Crystal record: InCo3O6 (C2/m)

InCo3O6 was built from YCo3O6 (C2/m; itself a constructed crystal) by replacing Y by In.

HSE06: hybrid DFT (VASP), gave the structure
r2SCAN: meta-GGA DFT (VASP), relaxed for itself
PBEsol+U: local-orbital DFT (SIESTA; U = 3.5 eV on Co 3d), at the HSE06 geometry

Computing times, on virtual CPUs of a shared AMD EPYC server
Method | k-points | One run
HSE06 (VASP) | 3×3×3 | not given
r2SCAN (VASP) | 6×6×5 | not given
PBEsol+U (SIESTA) | 6×6×5 | 67 s on 4 CPUs
TPSS (VASP) | 6×6×5 | not given
One run is the wall time to compute the 10-atom cell from scratch, at fixed geometry with those k-points, plus any analysis of its bands, orbitals and charges, which differs between methods. Semilocal runs correct the energies, forces and stresses of HSE06 (VASP) for a coarse k-mesh, and a single run's time leaves them out.

The properties listed below are for a state with no moment on Co. Optical values are for the mean permittivity over polarisations, from direct transitions, broadened by 0.1 eV or more, and lack excitons, local fields and phonons. They have a k-mesh of their own (10×10×8), which can leave them a few per cent off. For HSE06 they come from its own bands, often on a coarser mesh. The onset of absorption is not the band gap. In tests on known crystals, it was typically 23% too low in PBEsol and 8% too low in r2SCAN, but 9% too high with the hybrid HSE06. In tests on transparent crystals, the index at 589 nm was typically 11% too high in PBEsol and 6% too high in r2SCAN, and 3 or 4% off with the hybrid HSE06. The HSE06 k-mesh is coarse, which can put its gap about 0.05 eV off.

The crystal is monoclinic (C2/m). Its primitive cell in extended XYZ format, in Å:
10
Lattice="2.4234 -4.1848 -0.0073 2.4234 4.1848 -0.0073 -1.6285 0 5.1037" pbc="T T T"
O -0.059 0 3.549
O 3.277 0 1.54
O 2.449 -1.347 3.551
O 0.769 1.347 1.538
O 0.769 -1.347 1.538
O 2.449 1.347 3.551
Co 1.609 0 2.545
Co 1.609 -2.78 2.545
Co 1.609 2.78 2.545
In 0 0 0

Property | Method and value
Band gap (eV) | HSE06 gives 3.54, r2SCAN gives 1.22, PBEsol+U gives 1.55
Formation energy (eV/atom) | HSE06 gives −1.430, r2SCAN gives −1.431
Volume per atom (Å³) | HSE06 gives 10.34, r2SCAN gives 10.46
Onset of strong absorption (10 per μm), in eV | HSE06 gives 4.00, r2SCAN gives 1.91
Reflectance at 589 nm (%) | HSE06 gives 15.0, r2SCAN gives 27.3
Refractive index at 589 nm | HSE06 gives 2.27, r2SCAN gives 3.04

In HSE06 the gap is indirect. PBEsol in the program VASP disagrees on the reflectance at 589 nm, giving 35.5%. LDA in the program GPAW disagrees on the band gap, giving 0.26 eV.

At 0 K, the machine-learned potential SevenNet-0 finds no imaginary vibration in a supercell of 80 atoms.